Relaxed structures from a DFT study of B on Zr's site in HfZrO4 (P-1)

They can include metastable forms and reference structures, such as a clean host or a free molecule. Learned potentials proposed many of the starting structures, and made any amorphous part.

A periodic cell (BHf12O48Zr11, charge +2, net moment 1 μB), relaxed in DD-RSH-CAM:
72
Lattice="-6.0065 5.1987 -5.2178 -6.0416 -5.2094 -5.2139 -3.3502 0.0228 10.493" pbc="T T T"
O -8.834 -1.151 -7.145
O -10.137 0.725 -7.097
B -10.198 -0.839 -6.892
Hf -7.396 -2.433 -6.287
O -10.761 -1.235 -5.606
O -6.268 -3.899 -5.116
O -6.224 1.299 -5.079
O -11.363 1.479 -4.885
O -8.153 3.397 -4.565
O -8.113 -1.686 -4.453
Hf -9.799 -2.808 -4.108
Hf -4.783 -2.714 -4.123
Hf -9.891 2.487 -3.918
Zr -6.961 -0.188 -3.654
Zr -12.021 -0.097 -3.692
O -8.635 0.941 -3.391
O -10.499 -1.29 -2.786
O -5.346 -1.304 -2.672
O -5.153 3.875 -2.684
O -5.965 -3.794 -2.586
O -5.763 1.364 -2.471
O -10.891 1.387 -2.321
O -7.654 4.237 -1.918
O -2.53 -0.995 -1.846
O -12.793 -0.875 -1.84
O -7.678 -0.904 -1.82
Zr -9.334 0.231 -1.453
Zr -4.216 0.208 -1.481
Zr -14.422 0.292 -1.449
Hf -6.437 2.824 -1.073
Hf -6.425 -2.385 -1.002
O -8.114 -3.538 -0.677
O -2.981 1.613 -0.708
O -8.142 1.718 -0.713
O -10.051 -1.249 -0.095
O -4.884 -1.217 -0.043
O -5.349 1.336 0.165
O -10.452 1.293 0.274
O -7.13 3.604 0.746
O -12.382 -1.6 0.761
O -7.285 -1.581 0.78
Hf -8.929 -2.78 1.131
Hf -8.866 2.44 1.128
Zr -0.914 -0.197 1.532
Zr -11.153 -0.221 1.574
Zr -6.059 -0.163 1.571
O -2.577 0.908 1.861
O -7.714 0.986 1.936
O -7.662 -4.154 1.968
O -12.884 1.021 2.176
O -9.711 -1.288 2.561
O -4.497 -1.278 2.593
O -9.499 3.91 2.563
O -10.012 -3.836 2.79
O -4.861 1.381 2.786
O -10.078 1.375 2.867
O -6.836 -0.933 3.421
Zr -8.469 0.257 3.785
Zr -3.316 0.263 3.758
Hf -5.566 2.875 4.131
Hf -10.499 2.948 4.179
Hf -5.596 -2.343 4.261
O -7.239 1.712 4.517
O -7.197 -3.571 4.693
O -9.153 -1.246 5.172
O -4.003 -1.241 5.174
O -9.1 4.002 5.198
O -4.427 1.306 5.393
O -6.368 -1.63 6.072
Hf -7.953 2.375 6.371
Zr -5.11 -0.185 6.809
O -6.764 0.961 7.162

A periodic cell (BHf12O48Zr11, charge +1), relaxed in DD-RSH-CAM:
72
Lattice="-6.0065 5.1987 -5.2178 -6.0416 -5.2094 -5.2139 -3.3502 0.0228 10.493" pbc="T T T"
O -8.816 -1.249 -7.18
B -10.132 -0.764 -6.853
O -9.963 0.702 -6.936
Hf -7.386 -2.444 -6.298
O -10.727 -1.243 -5.578
O -6.246 -3.919 -5.182
O -6.219 1.295 -5.064
O -11.401 1.475 -4.878
O -8.178 3.36 -4.579
O -8.112 -1.697 -4.457
Hf -9.806 -2.812 -4.117
Hf -4.794 -2.761 -4.085
Hf -9.894 2.478 -3.938
Zr -6.956 -0.204 -3.664
Zr -12.013 -0.101 -3.682
O -8.643 0.921 -3.395
O -10.495 -1.299 -2.776
O -6.136 -3.668 -2.703
O -5.314 -1.274 -2.681
O -5.151 3.938 -2.662
O -5.758 1.397 -2.469
O -10.888 1.372 -2.314
O -7.651 4.264 -1.905
O -2.523 -0.981 -1.847
O -12.799 -0.882 -1.845
O -7.662 -0.901 -1.823
Zr -9.318 0.233 -1.45
Zr -4.218 0.21 -1.482
Zr -14.431 0.29 -1.46
Hf -6.42 -2.422 -1.053
Hf -6.413 2.86 -1.084
O -8.135 -3.536 -0.695
O -2.97 1.593 -0.698
O -8.131 1.732 -0.72
O -10.048 -1.25 -0.103
O -4.89 -1.228 -0.058
O -5.354 1.329 0.159
O -10.438 1.297 0.281
O -12.388 -1.585 0.745
O -7.121 3.606 0.745
O -7.294 -1.582 0.771
Hf -8.932 -2.774 1.115
Hf -8.861 2.439 1.129
Zr -11.177 -0.209 1.596
Zr -6.066 -0.181 1.558
Zr -0.875 -0.104 1.575
O -2.648 0.86 1.841
O -7.715 0.981 1.933
O -7.662 -4.15 1.967
O -12.885 0.992 2.218
O -9.7 -1.281 2.554
O -4.507 -1.297 2.584
O -9.5 3.909 2.561
O -10.015 -3.834 2.761
O -4.891 1.378 2.786
O -10.069 1.374 2.879
O -6.836 -0.938 3.425
Zr -3.339 0.259 3.747
Zr -8.47 0.256 3.796
Hf -5.566 2.876 4.131
Hf -10.515 2.942 4.199
Hf -5.605 -2.356 4.271
O -7.25 1.722 4.525
O -7.183 -3.596 4.712
O -9.155 -1.251 5.172
O -4.007 -1.243 5.168
O -9.109 3.999 5.21
O -4.443 1.305 5.384
O -6.366 -1.641 6.08
Hf -7.959 2.411 6.39
Zr -5.123 -0.189 6.807
O -6.769 0.97 7.155

A periodic cell (BHf12O48Zr11, net moment 1 μB), relaxed in DD-RSH-CAM:
72
Lattice="-6.0065 5.1987 -5.2178 -6.0416 -5.2094 -5.2139 -3.3502 0.0228 10.493" pbc="T T T"
O -8.796 -1.1 -7.058
B -10.063 -0.695 -6.568
Hf -7.365 -2.417 -6.289
O -9.881 0.697 -6.323
O -10.756 -1.343 -5.455
O -6.24 -3.912 -5.166
O -6.234 1.307 -5.073
O -11.49 1.424 -4.89
O -8.197 3.309 -4.595
O -8.1 -1.732 -4.415
Hf -9.796 -2.849 -4.094
Hf -9.905 2.412 -4
Zr -6.936 -0.213 -3.675
Zr -12.045 -0.141 -3.659
O -8.65 0.887 -3.394
O -6.052 -3.7 -2.656
O -10.503 -1.336 -2.743
O -5.306 -1.284 -2.706
O -5.173 3.94 -2.59
O -5.763 1.385 -2.47
O -10.908 1.35 -2.362
O -2.52 -0.982 -1.856
O -7.64 4.269 -1.866
O -7.645 -0.887 -1.808
O -12.775 -0.826 -1.77
Zr -9.329 0.227 -1.462
Zr -4.21 0.191 -1.494
Zr -14.451 0.314 -1.475
Hf -6.438 -2.422 -1.071
Hf -6.412 2.837 -1.081
O -8.183 -3.486 -0.738
O -2.986 1.625 -0.729
O -8.129 1.727 -0.74
O -4.894 -1.279 -0.088
O -10.046 -1.242 -0.106
O -10.432 1.321 0.2
O -5.343 1.277 0.157
O -12.335 -1.688 0.815
O -7.285 -1.621 0.806
O -7.123 3.548 0.779
Hf -8.968 -2.748 1.128
Hf -8.879 2.433 1.112
Zr -6.069 -0.191 1.548
Zr -11.269 -0.118 1.574
Zr -0.785 -0.095 1.632
O -12.82 1.006 1.654
O -2.608 0.832 1.835
O -7.753 -4.253 1.869
O -7.738 0.96 1.893
O -4.495 -1.342 2.543
O -9.691 -1.286 2.58
O -9.5 3.915 2.565
O -10.053 -3.826 2.767
O -10.084 1.398 2.845
O -4.881 1.356 2.778
O -6.778 -0.829 3.431
Zr -3.319 0.256 3.738
Zr -8.488 0.255 3.773
Hf -5.589 -2.331 4.208
Hf -10.511 2.942 4.213
Hf -5.563 2.856 4.155
O -7.323 -3.352 4.412
O -7.294 1.766 4.498
O -9.181 -1.203 5.162
O -3.973 -1.222 5.152
O -9.102 4.008 5.237
O -4.463 1.314 5.378
O -6.334 -1.608 6.024
Hf -8.057 -2.76 6.372
Hf -7.965 2.426 6.407
Zr -5.116 -0.183 6.793
O -6.791 0.942 7.138

A periodic cell (BHf12O48Zr11, charge -1), relaxed in DD-RSH-CAM:
72
Lattice="-6.0065 5.1987 -5.2178 -6.0416 -5.2094 -5.2139 -3.3502 0.0228 10.493" pbc="T T T"
O -8.491 -0.608 -6.961
B -9.081 0.634 -7.023
Hf -7.393 -2.396 -6.279
Hf -7.306 2.871 -6.298
O -9.005 1.58 -6.046
O -6.296 -3.914 -5.177
O -11.046 -1.408 -5.163
O -6.239 1.264 -5.078
O -11.49 1.382 -4.924
O -8.153 3.463 -4.496
O -8.121 -1.736 -4.424
Hf -9.881 -2.79 -4.12
Hf -4.765 -2.837 -4.086
Hf -9.861 2.343 -4.113
Zr -12.025 -0.227 -3.703
Zr -6.929 -0.239 -3.668
O -8.612 0.889 -3.364
O -5.522 3.724 -2.803
O -6.016 -3.765 -2.656
O -10.477 -1.347 -2.66
O -5.315 -1.332 -2.716
O -10.896 1.32 -2.395
O -5.801 1.278 -2.448
O -12.828 -0.938 -1.817
O -7.658 -0.946 -1.828
O -2.539 -0.905 -1.833
O -7.729 4.288 -1.831
Zr -14.498 0.242 -1.486
Zr -9.314 0.212 -1.485
Zr -4.257 0.203 -1.492
Hf -6.44 -2.496 -1.083
Hf -6.436 2.873 -1.078
O -3.075 1.779 -0.827
O -8.202 -3.537 -0.736
O -8.144 1.689 -0.722
O -10.053 -1.276 -0.087
O -4.91 -1.312 -0.126
O -5.355 1.205 0.145
O -10.47 1.262 0.195
O -7.301 -1.655 0.774
O -7.332 3.607 0.766
O -12.385 -1.651 0.866
Hf -8.937 -2.835 1.116
Hf -8.904 2.41 1.119
Zr -6.059 -0.256 1.517
Zr -11.099 -0.234 1.496
Zr -0.914 -0.211 1.562
O -2.685 0.849 1.817
O -7.724 -4.236 1.931
O -7.722 0.926 1.896
O -12.748 1.016 2.179
O -4.524 -1.376 2.491
O -9.663 -1.335 2.526
O -9.594 3.897 2.52
O -10.071 -3.835 2.771
O -10.012 1.381 2.801
O -4.963 1.353 2.773
O -6.838 -0.958 3.423
Zr -3.377 0.22 3.701
Zr -8.466 0.252 3.767
Hf -5.614 -2.403 4.193
Hf -5.583 2.828 4.162
O -7.273 1.709 4.506
O -7.229 -3.621 4.648
O -4.079 -1.278 5.11
O -9.134 3.968 5.125
O -9.151 -1.274 5.168
O -4.48 1.28 5.382
O -6.374 -1.701 6.06
Hf -8.065 2.396 6.4
Zr -5.178 -0.208 6.773
O -6.841 0.926 7.11

A periodic cell (BHf12O48Zr11, net moment 1 μB), relaxed in DD-RSH-CAM:
72
Lattice="-6.0065 5.1987 -5.2178 -6.0416 -5.2094 -5.2139 -3.3502 0.0228 10.493" pbc="T T T"
O -8.515 -0.601 -6.957
B -9.08 0.655 -7.028
Hf -7.411 -2.389 -6.283
Hf -7.297 2.87 -6.295
O -9.003 1.596 -6.048
O -6.31 -3.907 -5.165
O -11.121 -1.373 -5.218
O -6.24 1.262 -5.084
O -11.473 1.382 -4.913
O -8.143 3.47 -4.491
O -8.164 -1.726 -4.433
Hf -4.763 -2.828 -4.076
Hf -9.844 2.361 -4.111
Zr -6.941 -0.25 -3.677
Zr -12.056 -0.124 -3.625
O -8.614 0.897 -3.356
O -5.516 3.702 -2.799
O -10.501 -1.351 -2.702
O -5.323 -1.334 -2.714
O -6.009 -3.779 -2.646
O -5.821 1.25 -2.463
O -10.911 1.319 -2.38
O -7.673 -0.961 -1.833
O -12.829 -0.894 -1.778
O -2.522 -0.893 -1.822
O -7.746 4.257 -1.842
Zr -9.328 0.186 -1.494
Zr -4.255 0.192 -1.495
Zr -14.523 0.254 -1.454
Hf -6.511 2.793 -1.18
Hf -6.441 -2.499 -1.085
O -3.1 1.79 -0.815
O -8.199 -3.555 -0.726
O -8.17 1.686 -0.733
O -10.063 -1.285 -0.101
O -4.913 -1.308 -0.12
O -5.351 1.218 0.147
O -10.452 1.264 0.208
O -7.304 -1.665 0.773
O -7.136 3.524 0.78
O -12.382 -1.66 0.863
Hf -8.959 -2.82 1.11
Hf -3.811 2.344 1.136
Hf -8.888 2.397 1.139
Zr -6.062 -0.265 1.52
Zr -11.114 -0.23 1.494
Zr -0.89 -0.212 1.566
O -2.668 0.848 1.829
O -7.744 -4.23 1.942
O -7.721 0.911 1.89
O -12.744 1.03 2.176
O -4.52 -1.377 2.503
O -9.679 -1.325 2.524
O -9.561 3.901 2.52
O -10.081 -3.827 2.775
O -4.946 1.339 2.778
O -10.004 1.392 2.792
O -6.836 -0.958 3.427
Zr -3.383 0.208 3.723
Zr -8.473 0.243 3.765
Hf -5.596 2.829 4.148
Hf -5.612 -2.393 4.214
O -7.28 1.715 4.492
O -7.237 -3.604 4.653
O -4.043 -1.282 5.133
O -9.132 3.975 5.139
O -9.172 -1.277 5.169
O -4.487 1.277 5.38
O -6.366 -1.69 6.065
Hf -8.051 2.382 6.386
Zr -5.17 -0.203 6.786
O -6.843 0.921 7.115
